Relaxed crystal structures

NiMn2F6 (P2/m), relaxed in r2SCAN+U:
{"group": "P2/m", "cell": {"a": 5.304, "b": 9.507, "c": 4.388, "beta": 90.06}, "sites": [["Mn", "1a", 0, 0, 0], ["Mn", "1e", 0.5, 0.5, 0], ["Mn", "2j", 0.5, 0.1764, 0], ["Ni", "2k", 0, 0.3335, 0.5], ["F", "2m", 0.3381, 0, 0.225], ["F", "4o", 0.3185, 0.3368, 0.2436], ["F", "2n", 0.8394, 0.5, 0.2766], ["F", "4o", 0.8406, 0.175, 0.2537]]}

NiMn2F6 (C2/c), relaxed in r2SCAN+U:
{"group": "C2/c", "cell": {"a": 15.156, "b": 5.35, "c": 5.173, "beta": 91.33}, "sites": [["Ni", "4e", 0, 0.166, 0.25], ["Mn", "8f", 0.1697, 0.2898, 0.7344], ["F", "8f", 0.0947, 0.3882, 0.3927], ["F", "8f", 0.0693, 0.1114, 0.9255], ["F", "8f", 0.2398, -0.0043, 0.4993]]}

NiMn2F6 (P2/m), relaxed in r2SCAN+U:
{"group": "P2/m", "cell": {"a": 15.332, "b": 3.232, "c": 4.735, "beta": 91.9}, "sites": [["Mn", "1a", 0, 0, 0], ["Mn", "1e", 0.5, 0.5, 0], ["Mn", "2m", 0.3117, 0, 0.0246], ["Ni", "2n", 0.1561, 0.5, 0.5117], ["F", "2n", 0.062, 0.5, 0.2138], ["F", "2m", 0.0993, 0, 0.6997], ["F", "2m", 0.2128, 0, 0.324], ["F", "2n", 0.2508, 0.5, 0.8064], ["F", "2n", 0.3794, 0.5, 0.2202], ["F", "2m", 0.4324, 0, 0.803]]}

Ni2Mn3F10 (C2/m), relaxed in r2SCAN+U:
{"group": "C2/m", "cell": {"a": 24.486, "b": 3.206, "c": 4.749, "beta": 96.03}, "sites": [["Mn", "2a", 0, 0, 0], ["Mn", "4i", 0.1955, 0, 0.0996], ["Ni", "4i", 0.5977, 0, 0.5507], ["F", "4i", 0.5427, 0, 0.2124], ["F", "4i", 0.0583, 0, 0.7038], ["F", "4i", 0.1379, 0, 0.3973], ["F", "4i", 0.6512, 0, 0.8926], ["F", "4i", 0.7477, 0, 0.2303]]}
